Relaxed structures: Ba3P2O2Se6

In Ba3P2O2Se6, a fraction x of the P atoms was replaced by As. Every composition used one cell of 13 atoms with 2 of these sites, and the atoms and the lattice relaxed.

Ba3P2O2Se6 (P-3m1), relaxed in MS1 (VASP):
{"group": "P-3m1", "cell": {"a": 7.361, "c": 8.009}, "sites": [["Ba", "1a", 0, 0, 0], ["Ba", "2d", "1/3", "2/3", 0.3349], ["O", "2d", "1/3", "2/3", 0.011], ["P", "2d", "1/3", "2/3", 0.8215], ["Se", "6i", 0.176, 0.352, 0.7044]]}

Ba3P2O2Se6 (P-3m1), relaxed in HSE06 (VASP):
{"group": "P-3m1", "cell": {"a": 7.285, "c": 7.961}, "sites": [["Ba", "1a", 0, 0, 0], ["Ba", "2d", "1/3", "2/3", 0.3352], ["O", "2d", "1/3", "2/3", 0.009], ["P", "2d", "1/3", "2/3", 0.8195], ["Se", "6i", 0.1751, 0.3502, 0.7026]]}

Ba3P2O2Se6 (P-3m1), relaxed in B3LYP (VASP):
{"group": "P-3m1", "cell": {"a": 7.47, "c": 8.048}, "sites": [["Ba", "1a", 0, 0, 0], ["Ba", "2d", "1/3", "2/3", 0.3332], ["O", "2d", "1/3", "2/3", 0.011], ["P", "2d", "1/3", "2/3", 0.8229], ["Se", "6i", 0.1768, 0.3537, 0.707]]}

Ba3P2O2Se6 (P-3m1), relaxed in vdW-DF-C09 (SIESTA):
{"group": "P-3m1", "cell": {"a": 7.127, "c": 7.966}, "sites": [["Ba", "1a", 0, 0, 0], ["Ba", "2d", "1/3", "2/3", 0.3377], ["O", "2d", "1/3", "2/3", 0.0122], ["P", "2d", "1/3", "2/3", 0.818], ["Se", "6i", 0.1694, 0.3388, 0.6951]]}

Ba3AsPO2Se6 (P3m1), unstable to distortion according to a learned potential, relaxed in PBEsol (VASP):
{"group": "P3m1", "cell": {"a": 7.168, "c": 7.973}, "sites": [["As", "1b", "1/3", "2/3", 0.8157], ["Ba", "1a", 0, 0, 0.0047], ["Ba", "1b", "1/3", "2/3", 0.3383], ["Ba", "1c", "2/3", "1/3", 0.6603], ["O", "1b", "1/3", "2/3", 0.029], ["O", "1c", "2/3", "1/3", 0.9892], ["P", "1c", "2/3", "1/3", 0.1809], ["Se", "3d", 0.1637, 0.3273, 0.6918], ["Se", "3d", 0.3445, 0.1723, 0.3022]]}

Ba3AsPO2Se6 (P3m1), unstable to distortion according to a learned potential, relaxed in MS1 (VASP):
{"group": "P3m1", "cell": {"a": 7.412, "c": 8.074}, "sites": [["As", "1b", "1/3", "2/3", 0.82], ["Ba", "1a", 0, 0, 0.0054], ["Ba", "1b", "1/3", "2/3", 0.3361], ["Ba", "1c", "2/3", "1/3", 0.663], ["O", "1b", "1/3", "2/3", 0.0306], ["O", "1c", "2/3", "1/3", 0.9877], ["P", "1c", "2/3", "1/3", 0.176], ["Se", "3d", 0.1687, 0.3374, 0.6999], ["Se", "3d", 0.3546, 0.1773, 0.2938]]}

Ba3AsPO2Se6 (P3m1), unstable to distortion according to a learned potential, relaxed in HSE06 (VASP):
{"group": "P3m1", "cell": {"a": 7.335, "c": 8.023}, "sites": [["As", "1b", "1/3", "2/3", 0.8181], ["Ba", "1a", 0, 0, 0.0052], ["Ba", "1b", "1/3", "2/3", 0.3355], ["Ba", "1c", "2/3", "1/3", 0.6625], ["O", "1b", "1/3", "2/3", 0.0274], ["O", "1c", "2/3", "1/3", 0.99], ["P", "1c", "2/3", "1/3", 0.1783], ["Se", "3d", 0.1683, 0.3365, 0.6985], ["Se", "3d", 0.3527, 0.1764, 0.2958]]}

Ba3AsPO2Se6 (P3m1), unstable to distortion according to a learned potential, relaxed in B3LYP (VASP):
{"group": "P3m1", "cell": {"a": 7.523, "c": 8.121}, "sites": [["As", "1b", "1/3", "2/3", 0.8209], ["Ba", "1a", 0, 0, 0.0059], ["Ba", "1b", "1/3", "2/3", 0.3335], ["Ba", "1c", "2/3", "1/3", 0.6656], ["O", "1b", "1/3", "2/3", 0.0292], ["O", "1c", "2/3", "1/3", 0.9881], ["P", "1c", "2/3", "1/3", 0.1748], ["Se", "3d", 0.1698, 0.3396, 0.7028], ["Se", "3d", 0.3562, 0.1781, 0.2912]]}

Ba3AsPO2Se6 (P3m1), unstable to distortion according to a learned potential, relaxed in vdW-DF-C09 (SIESTA):
{"group": "P3m1", "cell": {"a": 7.174, "c": 8.039}, "sites": [["As", "1b", "1/3", "2/3", 0.8198], ["Ba", "1a", 0, 0, 0.004], ["Ba", "1b", "1/3", "2/3", 0.3421], ["Ba", "1c", "2/3", "1/3", 0.6585], ["O", "1b", "1/3", "2/3", 0.0331], ["O", "1c", "2/3", "1/3", 0.9861], ["P", "1c", "2/3", "1/3", 0.179], ["Se", "3d", 0.162, 0.324, 0.6897], ["Se", "3d", 0.3412, 0.1706, 0.3028]]}

Ba3As2O2Se6 (P-3m1), unstable to distortion according to a learned potential, relaxed in PBEsol (VASP):
{"group": "P-3m1", "cell": {"a": 7.205, "c": 8.036}, "sites": [["As", "2d", "1/3", "2/3", 0.8184], ["Ba", "1a", 0, 0, 0], ["Ba", "2d", "1/3", "2/3", 0.34], ["O", "2d", "1/3", "2/3", 0.0305], ["Se", "6i", 0.1649, 0.3298, 0.6932]]}

Ba3As2O2Se6 (P-3m1), unstable to distortion according to a learned potential, relaxed in MS1 (VASP):
{"group": "P-3m1", "cell": {"a": 7.456, "c": 8.142}, "sites": [["As", "2d", "1/3", "2/3", 0.8226], ["Ba", "1a", 0, 0, 0], ["Ba", "2d", "1/3", "2/3", 0.3373], ["O", "2d", "1/3", "2/3", 0.0319], ["Se", "6i", 0.17, 0.34, 0.7014]]}

Ba3As2O2Se6 (P-3m1), unstable to distortion according to a learned potential, relaxed in HSE06 (VASP):
{"group": "P-3m1", "cell": {"a": 7.379, "c": 8.089}, "sites": [["As", "2d", "1/3", "2/3", 0.8206], ["Ba", "1a", 0, 0, 0], ["Ba", "2d", "1/3", "2/3", 0.3366], ["O", "2d", "1/3", "2/3", 0.0287], ["Se", "6i", 0.1695, 0.3391, 0.7001]]}

Ba3As2O2Se6 (P-3m1), unstable to distortion according to a learned potential, relaxed in B3LYP (VASP):
{"group": "P-3m1", "cell": {"a": 7.572, "c": 8.197}, "sites": [["As", "2d", "1/3", "2/3", 0.8235], ["Ba", "1a", 0, 0, 0], ["Ba", "2d", "1/3", "2/3", 0.334], ["O", "2d", "1/3", "2/3", 0.0304], ["Se", "6i", 0.1711, 0.3423, 0.7046]]}
